Relaxed structures from a DFT study of the reaction Sn* + 2 Ga(CH3)3(g) → [2 Ga in Sn's place, with 2 CH3 adsorbed]* + Sn(CH3)4(g) at a top Sn atom (originally bonded to 5 O) on bare rutile SnO2(110)

They can include metastable forms and reference structures, such as a clean host or a free molecule. Learned potentials proposed many of the starting structures, and made any amorphous part.

A slab (C2Ga2H6O96Sn47), relaxed in r2SCAN+rVV10 with the first 72 atoms held:
153
Lattice="11.7086 0 0 4.0184 10.9974 0 0 0 32.5" pbc="T T F"
O 7.163 0.916 6
O 9.784 2.749 6
O 12.405 4.582 6
O 3.318 6.415 6
O 5.939 8.248 6
O 8.56 10.081 6
Sn 5.852 0 7.164
Sn 8.473 1.833 7.164
Sn 11.095 3.666 7.164
Sn 13.716 5.498 7.164
Sn 4.628 7.331 7.164
Sn 7.25 9.164 7.164
O 9.682 0.104 7.285
O 4.644 1.728 7.286
O 12.303 1.937 7.285
O 7.265 3.561 7.286
O 3.216 3.77 7.285
O 9.886 5.394 7.286
O 5.837 5.603 7.285
O 12.507 7.226 7.286
O 8.458 7.436 7.285
O 3.42 9.059 7.286
O 11.079 9.269 7.285
O 6.041 10.892 7.286
Sn 11.706 0 7.57
Sn 2.619 1.833 7.57
Sn 5.24 3.666 7.57
Sn 7.861 5.498 7.57
Sn 10.482 7.331 7.57
Sn 13.104 9.164 7.57
O 7.163 0.916 8.616
O 9.784 2.749 8.616
O 12.405 4.582 8.616
O 3.318 6.415 8.616
O 5.939 8.248 8.616
O 8.56 10.08 8.616
O 11.706 0 9.556
O 2.619 1.833 9.556
O 5.24 3.666 9.556
O 7.861 5.499 9.556
O 10.482 7.332 9.556
O 13.103 9.165 9.556
Sn 7.163 0.916 10.634
Sn 9.784 2.749 10.634
Sn 12.405 4.582 10.634
Sn 3.317 6.415 10.634
Sn 5.939 8.248 10.634
Sn 8.56 10.081 10.634
O 9.226 0.756 10.745
O 5.099 1.077 10.744
O 11.847 2.589 10.745
O 7.72 2.91 10.744
O 2.76 4.421 10.745
O 10.341 4.743 10.744
O 5.381 6.254 10.745
O 12.962 6.576 10.744
O 8.002 8.087 10.745
O 3.875 8.409 10.744
O 10.623 9.92 10.745
O 6.496 10.242 10.744
Sn 1.308 0.916 10.898
Sn 3.929 2.749 10.898
Sn 6.551 4.582 10.898
Sn 9.172 6.415 10.898
Sn 11.793 8.248 10.898
Sn 14.414 10.081 10.898
O 11.706 0 12.166
O 2.619 1.833 12.166
O 5.24 3.666 12.166
O 7.861 5.498 12.166
O 10.482 7.331 12.166
O 13.104 9.164 12.166
O 7.156 0.929 12.721
O 9.796 2.758 12.726
O 12.415 4.572 12.723
O 3.312 6.393 12.727
O 5.935 8.245 12.721
O 8.554 10.093 12.723
Sn 5.854 0 13.993
Sn 8.487 1.836 13.985
Sn 11.103 3.678 14.018
Sn 13.702 5.49 14.025
Sn 4.618 7.33 13.986
Sn 7.248 9.158 13.991
O 9.646 0.159 14.142
O 12.264 1.984 14.141
O 7.309 3.508 14.135
O 9.918 5.346 14.147
O 5.8 5.661 14.137
O 12.543 7.177 14.144
O 8.415 7.492 14.138
O 3.457 9.006 14.142
O 11.039 9.33 14.135
O 6.078 10.829 14.13
O 4.681 1.678 14.178
Sn 2.606 1.821 14.215
Sn 5.255 3.673 14.213
O 3.189 3.81 14.191
Sn 7.864 5.502 14.258
Sn 10.483 7.334 14.257
Sn 13.101 9.164 14.255
Sn 15.723 10.993 14.258
O 7.179 0.918 15.324
O 9.782 2.748 15.339
O 12.395 4.584 15.344
O 3.32 6.427 15.329
O 5.931 8.246 15.339
O 8.56 10.072 15.331
O 2.593 1.744 16.241
O 5.308 3.696 16.244
O 7.844 5.498 16.284
O 10.453 7.379 16.271
O 13.099 9.175 16.274
O 4.03 10.992 16.284
Ga 12.399 4.588 17.215
Sn 7.188 0.921 17.306
Sn 9.85 2.792 17.328
Sn 3.246 6.384 17.316
Sn 5.921 8.238 17.325
Sn 8.57 10.068 17.316
Sn 3.902 2.777 17.418
O 2.67 4.436 17.443
O 5.134 1.047 17.488
O 9.219 0.843 17.602
O 11.886 2.701 17.589
O 7.759 2.864 17.641
O 10.442 4.71 17.553
O 5.301 6.274 17.642
O 12.95 6.45 17.593
O 7.942 8.127 17.599
O 3.903 8.337 17.603
O 6.539 10.208 17.649
Sn 1.3 0.957 17.743
Sn 6.547 4.581 17.743
Sn 9.194 6.383 17.718
Sn 11.807 8.208 17.729
O 10.593 9.995 17.65
Sn 14.423 10.087 17.719
O 0.013 0.02 18.909
O 2.774 1.905 18.875
O 5.101 3.582 18.862
O 7.852 5.483 18.909
O 10.434 7.379 18.895
O 13.122 9.152 18.884
H 2.185 4.622 20.239
H 5.534 0.825 20.308
Ga 3.911 2.771 20.342
C 2.892 4.292 21.002
C 4.944 1.305 21.092
H 3.562 5.121 21.238
H 4.284 0.554 21.53
H 5.629 1.653 21.866
H 2.328 4.042 21.901

A slab (C2Ga2H6O96Sn47), relaxed in r2SCAN+rVV10 with the first 72 atoms held:
153
Lattice="11.7086 0 0 4.0184 10.9974 0 0 0 32.5" pbc="T T F"
O 7.163 0.916 6
O 9.784 2.749 6
O 12.405 4.582 6
O 3.318 6.415 6
O 5.939 8.248 6
O 8.56 10.081 6
Sn 5.852 0 7.164
Sn 8.473 1.833 7.164
Sn 11.095 3.666 7.164
Sn 13.716 5.498 7.164
Sn 4.628 7.331 7.164
Sn 7.25 9.164 7.164
O 9.682 0.104 7.285
O 4.644 1.728 7.286
O 12.303 1.937 7.285
O 7.265 3.561 7.286
O 3.216 3.77 7.285
O 9.886 5.394 7.286
O 5.837 5.603 7.285
O 12.507 7.226 7.286
O 8.458 7.436 7.285
O 3.42 9.059 7.286
O 11.079 9.269 7.285
O 6.041 10.892 7.286
Sn 11.706 0 7.57
Sn 2.619 1.833 7.57
Sn 5.24 3.666 7.57
Sn 7.861 5.498 7.57
Sn 10.482 7.331 7.57
Sn 13.104 9.164 7.57
O 7.163 0.916 8.616
O 9.784 2.749 8.616
O 12.405 4.582 8.616
O 3.318 6.415 8.616
O 5.939 8.248 8.616
O 8.56 10.08 8.616
O 11.706 0 9.556
O 2.619 1.833 9.556
O 5.24 3.666 9.556
O 7.861 5.499 9.556
O 10.482 7.332 9.556
O 13.103 9.165 9.556
Sn 7.163 0.916 10.634
Sn 9.784 2.749 10.634
Sn 12.405 4.582 10.634
Sn 3.317 6.415 10.634
Sn 5.939 8.248 10.634
Sn 8.56 10.081 10.634
O 9.226 0.756 10.745
O 5.099 1.077 10.744
O 11.847 2.589 10.745
O 7.72 2.91 10.744
O 2.76 4.421 10.745
O 10.341 4.743 10.744
O 5.381 6.254 10.745
O 12.962 6.576 10.744
O 8.002 8.087 10.745
O 3.875 8.409 10.744
O 10.623 9.92 10.745
O 6.496 10.242 10.744
Sn 1.308 0.916 10.898
Sn 3.929 2.749 10.898
Sn 6.551 4.582 10.898
Sn 9.172 6.415 10.898
Sn 11.793 8.248 10.898
Sn 14.414 10.081 10.898
O 11.706 0 12.166
O 2.619 1.833 12.166
O 5.24 3.666 12.166
O 7.861 5.498 12.166
O 10.482 7.331 12.166
O 13.104 9.164 12.166
O 7.199 0.938 12.728
O 12.37 4.566 12.72
O 3.315 6.421 12.712
O 5.934 8.245 12.724
O 8.553 10.085 12.712
O 9.783 2.752 12.76
Sn 13.697 5.501 13.95
Sn 5.871 0.001 13.951
Sn 4.622 7.322 14
Sn 7.25 9.155 13.985
Sn 8.506 1.85 14.092
O 7.298 3.506 14.148
Sn 11.063 3.665 14.067
O 3.177 3.825 14.134
O 5.786 5.651 14.138
O 12.531 7.169 14.132
O 8.417 7.49 14.131
O 3.467 9 14.122
O 11.048 9.323 14.127
O 9.66 0.154 14.171
O 4.678 1.663 14.151
Sn 2.636 1.818 14.196
O 12.275 1.987 14.183
O 9.923 5.362 14.172
Sn 7.855 5.492 14.228
Sn 10.478 7.342 14.241
Sn 13.113 9.16 14.226
O 6.095 10.838 14.167
Sn 5.241 3.659 14.266
Sn 4.022 10.992 14.277
O 7.138 0.88 15.31
O 12.447 4.584 15.321
O 3.289 6.408 15.324
O 5.949 8.227 15.335
O 8.568 10.071 15.31
O 9.797 2.782 15.467
O 2.537 2.04 16.238
O 7.818 5.52 16.233
O 13.144 9.097 16.232
O 5.244 3.635 16.289
O 10.429 7.438 16.271
O 4.086 10.884 16.298
Ga 1.42 3.579 16.651
Sn 7.199 0.89 17.29
Sn 3.254 6.372 17.315
Sn 5.924 8.179 17.319
Sn 8.573 10.031 17.287
O 9.187 0.726 17.418
O 5.143 0.975 17.543
O 11.921 2.524 17.488
O 7.707 2.82 17.491
Sn 9.849 2.78 17.631
O 2.803 4.404 17.565
O 10.501 4.783 17.612
O 5.313 6.251 17.595
Sn 9.162 6.356 17.591
O 7.981 8.104 17.64
O 3.903 8.312 17.615
Sn 11.841 8.273 17.628
O 10.574 9.933 17.64
O 6.548 10.136 17.573
Sn 6.574 4.536 17.716
O 13.009 6.537 17.742
Sn 14.4 10.065 17.716
Sn 1.285 0.797 17.809
Sn 4.046 2.715 17.808
O 7.891 5.494 18.847
O 2.69 1.724 18.855
Ga 11.731 5.546 18.871
O 10.646 7.115 18.86
O 13.049 9.205 18.879
O 5.321 3.634 18.969
O 3.993 10.908 18.959
C 9.763 2.636 19.772
H 9.17 1.763 20.039
H 9.291 3.544 20.146
H 13.011 3.748 20.104
H 10.771 2.514 20.161
C 12.544 4.691 20.391
H 13.307 5.362 20.787
H 11.799 4.508 21.163

A slab (C2Ga2H6O96Sn47), relaxed in r2SCAN+rVV10 with the first 72 atoms held:
153
Lattice="11.7086 0 0 4.0184 10.9974 0 0 0 32.5" pbc="T T F"
O 7.163 0.916 6
O 9.784 2.749 6
O 12.405 4.582 6
O 3.318 6.415 6
O 5.939 8.248 6
O 8.56 10.081 6
Sn 5.852 0 7.164
Sn 8.473 1.833 7.164
Sn 11.095 3.666 7.164
Sn 13.716 5.498 7.164
Sn 4.628 7.331 7.164
Sn 7.25 9.164 7.164
O 9.682 0.104 7.285
O 4.644 1.728 7.286
O 12.303 1.937 7.285
O 7.265 3.561 7.286
O 3.216 3.77 7.285
O 9.886 5.394 7.286
O 5.837 5.603 7.285
O 12.507 7.226 7.286
O 8.458 7.436 7.285
O 3.42 9.059 7.286
O 11.079 9.269 7.285
O 6.041 10.892 7.286
Sn 11.706 0 7.57
Sn 2.619 1.833 7.57
Sn 5.24 3.666 7.57
Sn 7.861 5.498 7.57
Sn 10.482 7.331 7.57
Sn 13.104 9.164 7.57
O 7.163 0.916 8.616
O 9.784 2.749 8.616
O 12.405 4.582 8.616
O 3.318 6.415 8.616
O 5.939 8.248 8.616
O 8.56 10.08 8.616
O 11.706 0 9.556
O 2.619 1.833 9.556
O 5.24 3.666 9.556
O 7.861 5.499 9.556
O 10.482 7.332 9.556
O 13.103 9.165 9.556
Sn 7.163 0.916 10.634
Sn 9.784 2.749 10.634
Sn 12.405 4.582 10.634
Sn 3.317 6.415 10.634
Sn 5.939 8.248 10.634
Sn 8.56 10.081 10.634
O 9.226 0.756 10.745
O 5.099 1.077 10.744
O 11.847 2.589 10.745
O 7.72 2.91 10.744
O 2.76 4.421 10.745
O 10.341 4.743 10.744
O 5.381 6.254 10.745
O 12.962 6.576 10.744
O 8.002 8.087 10.745
O 3.875 8.409 10.744
O 10.623 9.92 10.745
O 6.496 10.242 10.744
Sn 1.308 0.916 10.898
Sn 3.929 2.749 10.898
Sn 6.551 4.582 10.898
Sn 9.172 6.415 10.898
Sn 11.793 8.248 10.898
Sn 14.414 10.081 10.898
O 11.706 0 12.166
O 2.619 1.833 12.166
O 5.24 3.666 12.166
O 7.861 5.498 12.166
O 10.482 7.331 12.166
O 13.104 9.164 12.166
O 7.209 0.921 12.728
O 12.383 4.558 12.72
O 3.324 6.403 12.721
O 5.946 8.223 12.724
O 8.572 10.058 12.71
O 9.788 2.746 12.769
Sn 5.867 0 13.951
Sn 13.707 5.484 13.967
Sn 4.625 7.318 14.002
Sn 7.253 9.153 13.982
O 4.69 1.663 14.099
Sn 8.502 1.848 14.087
O 7.301 3.505 14.14
Sn 11.084 3.647 14.069
O 12.543 7.172 14.116
O 3.467 8.992 14.099
O 6.09 10.821 14.109
O 9.658 0.155 14.183
Sn 2.632 1.815 14.242
O 12.275 1.976 14.178
Sn 5.241 3.651 14.25
O 3.177 3.816 14.154
O 9.924 5.349 14.158
Sn 7.863 5.486 14.226
O 5.796 5.651 14.159
Sn 10.493 7.325 14.228
O 8.428 7.487 14.163
Sn 13.118 9.158 14.219
O 11.048 9.316 14.164
Sn 4.03 10.982 14.253
O 7.126 0.896 15.313
O 12.399 4.647 15.299
O 3.284 6.43 15.347
O 5.944 8.238 15.339
O 8.56 10.08 15.313
O 9.772 2.808 15.487
O 7.883 5.475 16.241
O 13.184 9.068 16.228
O 2.712 1.734 16.253
O 5.241 3.639 16.265
O 10.493 7.361 16.277
O 4.092 10.861 16.262
Ga 12.546 4.304 17.069
Sn 7.158 0.897 17.291
O 11.918 2.588 17.312
Sn 3.285 6.366 17.337
Sn 5.939 8.201 17.32
Sn 8.537 10.079 17.29
O 9.154 0.695 17.422
O 7.708 2.804 17.543
O 2.674 4.437 17.495
O 5.14 0.99 17.644
Sn 9.863 2.672 17.615
O 5.357 6.263 17.589
Sn 9.195 6.37 17.579
O 8.006 8.104 17.602
Sn 11.847 8.308 17.594
O 10.563 9.929 17.577
Sn 1.323 0.905 17.68
Sn 3.928 2.741 17.709
Sn 6.574 4.519 17.709
O 3.915 8.303 17.672
O 6.533 10.129 17.657
Sn 14.436 10.072 17.708
O 10.781 4.848 17.795
O 12.979 6.501 17.831
O 7.99 5.418 18.824
O 11.673 0.07 18.867
O 2.617 1.822 18.877
O 5.203 3.703 18.889
O 10.577 7.27 18.912
O 13.077 9.185 18.866
Ga 11.681 5.83 19.245
C 9.839 2.702 19.755
H 9.334 1.798 20.092
H 10.87 2.689 20.103
H 9.299 3.593 20.07
H 13.042 4.082 20.416
C 12.511 4.976 20.751
H 13.222 5.669 21.198
H 11.761 4.697 21.489

A slab (C2Ga2H6O96Sn47), relaxed in r2SCAN+rVV10 with the first 72 atoms held:
153
Lattice="11.7086 0 0 4.0184 10.9974 0 0 0 32.5" pbc="T T F"
O 7.163 0.916 6
O 9.784 2.749 6
O 12.405 4.582 6
O 3.318 6.415 6
O 5.939 8.248 6
O 8.56 10.081 6
Sn 5.852 0 7.164
Sn 8.473 1.833 7.164
Sn 11.095 3.666 7.164
Sn 13.716 5.498 7.164
Sn 4.628 7.331 7.164
Sn 7.25 9.164 7.164
O 9.682 0.104 7.285
O 4.644 1.728 7.286
O 12.303 1.937 7.285
O 7.265 3.561 7.286
O 3.216 3.77 7.285
O 9.886 5.394 7.286
O 5.837 5.603 7.285
O 12.507 7.226 7.286
O 8.458 7.436 7.285
O 3.42 9.059 7.286
O 11.079 9.269 7.285
O 6.041 10.892 7.286
Sn 11.706 0 7.57
Sn 2.619 1.833 7.57
Sn 5.24 3.666 7.57
Sn 7.861 5.498 7.57
Sn 10.482 7.331 7.57
Sn 13.104 9.164 7.57
O 7.163 0.916 8.616
O 9.784 2.749 8.616
O 12.405 4.582 8.616
O 3.318 6.415 8.616
O 5.939 8.248 8.616
O 8.56 10.08 8.616
O 11.706 0 9.556
O 2.619 1.833 9.556
O 5.24 3.666 9.556
O 7.861 5.499 9.556
O 10.482 7.332 9.556
O 13.103 9.165 9.556
Sn 7.163 0.916 10.634
Sn 9.784 2.749 10.634
Sn 12.405 4.582 10.634
Sn 3.317 6.415 10.634
Sn 5.939 8.248 10.634
Sn 8.56 10.081 10.634
O 9.226 0.756 10.745
O 5.099 1.077 10.744
O 11.847 2.589 10.745
O 7.72 2.91 10.744
O 2.76 4.421 10.745
O 10.341 4.743 10.744
O 5.381 6.254 10.745
O 12.962 6.576 10.744
O 8.002 8.087 10.745
O 3.875 8.409 10.744
O 10.623 9.92 10.745
O 6.496 10.242 10.744
Sn 1.308 0.916 10.898
Sn 3.929 2.749 10.898
Sn 6.551 4.582 10.898
Sn 9.172 6.415 10.898
Sn 11.793 8.248 10.898
Sn 14.414 10.081 10.898
O 11.706 0 12.166
O 2.619 1.833 12.166
O 5.24 3.666 12.166
O 7.861 5.498 12.166
O 10.482 7.331 12.166
O 13.104 9.164 12.166
O 7.154 0.942 12.724
O 9.777 2.762 12.721
O 12.426 4.607 12.72
O 5.892 8.244 12.728
O 8.547 10.104 12.71
O 3.313 6.42 12.769
Sn 5.848 0.011 13.982
Sn 8.476 1.846 14.002
Sn 11.102 3.68 13.966
Sn 7.234 9.165 13.951
O 9.635 0.172 14.099
O 12.266 1.992 14.116
Sn 2.017 5.518 14.069
O 5.8 5.66 14.14
Sn 4.599 7.317 14.087
O 8.411 7.501 14.098
O 11.029 9.341 14.108
Sn 11.691 0.007 14.219
O 4.673 1.678 14.163
Sn 2.608 1.84 14.228
O 7.305 3.514 14.16
Sn 5.238 3.679 14.226
O 3.177 3.816 14.158
O 9.924 5.349 14.154
Sn 7.861 5.513 14.25
O 12.534 7.189 14.179
Sn 10.469 7.349 14.242
O 3.444 9.01 14.183
O 6.072 10.847 14.164
Sn 13.089 9.18 14.253
O 7.157 0.926 15.339
O 9.817 2.734 15.347
O 12.411 4.517 15.299
O 5.976 8.268 15.313
O 8.559 10.082 15.313
O 3.328 6.357 15.488
O 11.626 0.097 16.228
O 5.218 3.69 16.241
O 2.608 1.804 16.278
O 7.859 5.526 16.266
O 10.389 7.431 16.253
O 13.027 9.3 16.262
Ga 12.264 4.859 17.069
Sn 7.161 0.964 17.321
Sn 9.815 2.798 17.337
O 12.892 6.575 17.311
Sn 5.943 8.268 17.291
Sn 8.582 10.082 17.291
O 3.947 8.47 17.422
O 10.426 4.727 17.494
O 5.392 6.361 17.543
Sn 1.254 0.857 17.594
O 5.095 1.06 17.602
Sn 3.906 2.795 17.579
O 7.744 2.901 17.588
Sn 3.237 6.494 17.615
O 7.961 8.175 17.645
O 6.556 10.233 17.578
O 9.186 0.862 17.672
Sn 6.527 4.646 17.709
Sn 9.173 6.423 17.71
Sn 11.778 8.259 17.679
O 10.586 10.033 17.658
Sn 14.392 10.09 17.709
O 11.831 2.665 17.83
O 2.321 4.316 17.794
O 5.111 3.746 18.824
O 2.523 1.895 18.913
O 7.898 5.461 18.889
O 10.485 7.341 18.877
O 13.138 9.093 18.867
O 4.042 10.978 18.866
Ga 1.419 3.336 19.245
C 3.261 6.463 19.755
H 3.798 5.571 20.072
H 13.939 6.479 20.103
H 3.768 7.366 20.091
H 11.789 5.107 20.402
C 12.295 4.201 20.742
H 11.56 3.522 21.175
H 13.038 4.461 21.494

A slab (C2Ga2H6O96Sn47), relaxed in r2SCAN+rVV10 with the first 72 atoms held:
153
Lattice="11.7086 0 0 4.0184 10.9974 0 0 0 32.5" pbc="T T F"
O 7.163 0.916 6
O 9.784 2.749 6
O 12.405 4.582 6
O 3.318 6.415 6
O 5.939 8.248 6
O 8.56 10.081 6
Sn 5.852 0 7.164
Sn 8.473 1.833 7.164
Sn 11.095 3.666 7.164
Sn 13.716 5.498 7.164
Sn 4.628 7.331 7.164
Sn 7.25 9.164 7.164
O 9.682 0.104 7.285
O 4.644 1.728 7.286
O 12.303 1.937 7.285
O 7.265 3.561 7.286
O 3.216 3.77 7.285
O 9.886 5.394 7.286
O 5.837 5.603 7.285
O 12.507 7.226 7.286
O 8.458 7.436 7.285
O 3.42 9.059 7.286
O 11.079 9.269 7.285
O 6.041 10.892 7.286
Sn 11.706 0 7.57
Sn 2.619 1.833 7.57
Sn 5.24 3.666 7.57
Sn 7.861 5.498 7.57
Sn 10.482 7.331 7.57
Sn 13.104 9.164 7.57
O 7.163 0.916 8.616
O 9.784 2.749 8.616
O 12.405 4.582 8.616
O 3.318 6.415 8.616
O 5.939 8.248 8.616
O 8.56 10.08 8.616
O 11.706 0 9.556
O 2.619 1.833 9.556
O 5.24 3.666 9.556
O 7.861 5.499 9.556
O 10.482 7.332 9.556
O 13.103 9.165 9.556
Sn 7.163 0.916 10.634
Sn 9.784 2.749 10.634
Sn 12.405 4.582 10.634
Sn 3.317 6.415 10.634
Sn 5.939 8.248 10.634
Sn 8.56 10.081 10.634
O 9.226 0.756 10.745
O 5.099 1.077 10.744
O 11.847 2.589 10.745
O 7.72 2.91 10.744
O 2.76 4.421 10.745
O 10.341 4.743 10.744
O 5.381 6.254 10.745
O 12.962 6.576 10.744
O 8.002 8.087 10.745
O 3.875 8.409 10.744
O 10.623 9.92 10.745
O 6.496 10.242 10.744
Sn 1.308 0.916 10.898
Sn 3.929 2.749 10.898
Sn 6.551 4.582 10.898
Sn 9.172 6.415 10.898
Sn 11.793 8.248 10.898
Sn 14.414 10.081 10.898
O 11.706 0 12.166
O 2.619 1.833 12.166
O 5.24 3.666 12.166
O 7.861 5.498 12.166
O 10.482 7.331 12.166
O 13.104 9.164 12.166
O 7.179 0.897 12.713
O 9.802 2.757 12.728
O 12.394 4.59 12.721
O 3.327 6.436 12.737
O 8.547 10.042 12.729
O 5.936 8.24 12.764
Sn 8.483 1.841 13.979
Sn 11.109 3.671 14.029
Sn 13.711 5.491 13.985
Sn 9.865 10.989 13.96
O 9.647 0.163 14.123
O 4.688 1.665 14.108
O 7.307 3.502 14.124
O 3.182 3.821 14.143
O 9.919 5.334 14.126
Sn 4.648 7.336 14.08
Sn 7.222 9.146 14.076
O 12.272 1.994 14.152
O 5.796 5.644 14.172
O 12.535 7.19 14.174
Sn 10.47 7.315 14.191
O 8.419 7.481 14.152
O 3.462 9.012 14.155
Sn 13.124 9.174 14.191
O 11.05 9.315 14.196
O 6.075 10.838 14.151
Sn 0.005 0.005 14.258
Sn 2.628 1.83 14.253
Sn 5.241 3.652 14.251
Sn 7.855 5.492 14.255
O 7.169 0.927 15.313
O 9.781 2.738 15.347
O 3.255 6.421 15.319
O 8.589 10.098 15.314
O 12.396 4.616 15.355
O 5.947 8.231 15.481
O 10.452 7.272 16.216
O 13.138 9.242 16.223
O 11.672 0.01 16.279
O 2.653 1.813 16.263
O 5.277 3.58 16.266
O 7.904 5.458 16.274
Ga 12.408 4.497 17.216
Sn 7.167 0.987 17.29
Sn 9.857 2.753 17.335
Sn 3.278 6.324 17.289
Sn 11.719 8.347 17.317
Sn 8.54 10.127 17.291
O 5.282 6.203 17.442
O 10.604 10.018 17.516
O 6.559 10.224 17.49
O 11.856 2.651 17.561
O 7.823 2.881 17.634
O 2.612 4.434 17.554
O 10.474 4.704 17.623
Sn 5.954 8.199 17.625
O 8.153 8.165 17.588
O 3.782 8.27 17.57
O 9.184 0.763 17.665
Sn 1.317 0.91 17.701
O 5.166 1.04 17.655
Sn 3.899 2.766 17.721
Sn 6.543 4.588 17.7
Sn 9.211 6.366 17.7
O 12.938 6.497 17.745
Sn 14.448 10.031 17.712
O 2.63 1.796 18.897
O 5.232 3.678 18.882
O 7.864 5.541 18.884
O 10.719 7.367 18.865
O 12.982 8.926 18.858
O 4.026 10.937 18.894
Ga 12.47 7.211 19.593
C 5.935 8.179 19.772
H 5.16 7.488 20.099
H 6.904 7.831 20.119
H 5.711 9.19 20.108
H 13.194 5.284 21.021
C 13.146 6.362 21.174
H 14.144 6.74 21.395
H 12.489 6.575 22.016

A slab (C2Ga2H6O96Sn47), relaxed in r2SCAN+rVV10 with the first 72 atoms held:
153
Lattice="11.7086 0 0 4.0184 10.9974 0 0 0 32.5" pbc="T T F"
O 7.163 0.916 6
O 9.784 2.749 6
O 12.405 4.582 6
O 3.318 6.415 6
O 5.939 8.248 6
O 8.56 10.081 6
Sn 5.852 0 7.164
Sn 8.473 1.833 7.164
Sn 11.095 3.666 7.164
Sn 13.716 5.498 7.164
Sn 4.628 7.331 7.164
Sn 7.25 9.164 7.164
O 9.682 0.104 7.285
O 4.644 1.728 7.286
O 12.303 1.937 7.285
O 7.265 3.561 7.286
O 3.216 3.77 7.285
O 9.886 5.394 7.286
O 5.837 5.603 7.285
O 12.507 7.226 7.286
O 8.458 7.436 7.285
O 3.42 9.059 7.286
O 11.079 9.269 7.285
O 6.041 10.892 7.286
Sn 11.706 0 7.57
Sn 2.619 1.833 7.57
Sn 5.24 3.666 7.57
Sn 7.861 5.498 7.57
Sn 10.482 7.331 7.57
Sn 13.104 9.164 7.57
O 7.163 0.916 8.616
O 9.784 2.749 8.616
O 12.405 4.582 8.616
O 3.318 6.415 8.616
O 5.939 8.248 8.616
O 8.56 10.08 8.616
O 11.706 0 9.556
O 2.619 1.833 9.556
O 5.24 3.666 9.556
O 7.861 5.499 9.556
O 10.482 7.332 9.556
O 13.103 9.165 9.556
Sn 7.163 0.916 10.634
Sn 9.784 2.749 10.634
Sn 12.405 4.582 10.634
Sn 3.317 6.415 10.634
Sn 5.939 8.248 10.634
Sn 8.56 10.081 10.634
O 9.226 0.756 10.745
O 5.099 1.077 10.744
O 11.847 2.589 10.745
O 7.72 2.91 10.744
O 2.76 4.421 10.745
O 10.341 4.743 10.744
O 5.381 6.254 10.745
O 12.962 6.576 10.744
O 8.002 8.087 10.745
O 3.875 8.409 10.744
O 10.623 9.92 10.745
O 6.496 10.242 10.744
Sn 1.308 0.916 10.898
Sn 3.929 2.749 10.898
Sn 6.551 4.582 10.898
Sn 9.172 6.415 10.898
Sn 11.793 8.248 10.898
Sn 14.414 10.081 10.898
O 11.706 0 12.166
O 2.619 1.833 12.166
O 5.24 3.666 12.166
O 7.861 5.498 12.166
O 10.482 7.331 12.166
O 13.104 9.164 12.166
O 7.168 0.922 12.716
O 9.784 2.747 12.719
O 12.404 4.58 12.699
O 3.347 6.439 12.726
O 8.534 10.056 12.727
O 5.931 8.25 12.769
Sn 2.021 5.497 13.941
Sn 5.841 0.006 13.954
Sn 8.476 1.839 14.002
Sn 11.104 3.657 13.973
O 9.633 0.162 14.123
O 4.682 1.681 14.125
O 12.277 1.998 14.137
O 7.312 3.511 14.142
O 3.173 3.816 14.13
O 5.803 5.659 14.148
O 12.539 7.173 14.148
Sn 4.642 7.347 14.097
Sn 7.217 9.155 14.077
Sn 11.697 0.002 14.231
Sn 2.625 1.832 14.243
Sn 5.242 3.673 14.225
O 9.928 5.339 14.151
Sn 10.468 7.351 14.196
O 8.427 7.494 14.183
O 3.44 9.009 14.174
O 11.029 9.323 14.156
O 6.07 10.849 14.167
Sn 7.858 5.502 14.271
Sn 13.095 9.17 14.27
O 7.154 0.927 15.325
O 9.819 2.745 15.334
O 12.398 4.601 15.31
O 3.278 6.36 15.314
O 8.587 10.115 15.302
O 5.924 8.267 15.476
O 11.651 0.055 16.237
O 5.26 3.639 16.231
O 10.632 7.126 16.237
O 2.647 1.837 16.276
O 7.844 5.509 16.291
O 13.028 9.247 16.295
Ga 11.701 5.584 16.653
Sn 7.194 0.977 17.311
Sn 9.862 2.782 17.325
Sn 3.245 6.346 17.301
Sn 8.572 10.117 17.277
O 8.05 8.191 17.433
O 10.306 4.758 17.545
O 5.249 6.215 17.489
O 12.945 6.607 17.546
O 3.769 8.296 17.473
O 6.604 10.299 17.543
O 9.217 0.841 17.617
Sn 1.287 0.875 17.609
O 5.145 1.05 17.615
Sn 3.975 2.783 17.626
O 7.81 2.906 17.586
Sn 5.887 8.243 17.623
O 10.598 10.024 17.59
Sn 6.522 4.601 17.711
Sn 14.422 10.065 17.712
O 11.814 2.62 17.794
O 2.707 4.454 17.774
Sn 9.055 6.458 17.787
Sn 11.821 8.365 17.826
O 4.116 10.881 18.846
O 2.461 2.062 18.869
Ga 1.374 3.604 18.929
O 5.29 3.57 18.873
O 7.754 5.563 18.943
O 10.462 7.368 18.857
O 13.109 9.271 18.979
C 5.949 8.247 19.765
H 11.813 5.477 20.041
H 6.063 7.218 20.098
H 5.023 8.701 20.112
H 6.798 8.843 20.092
C 12.373 4.614 20.403
H 11.713 3.979 20.995
H 13.195 4.955 21.032
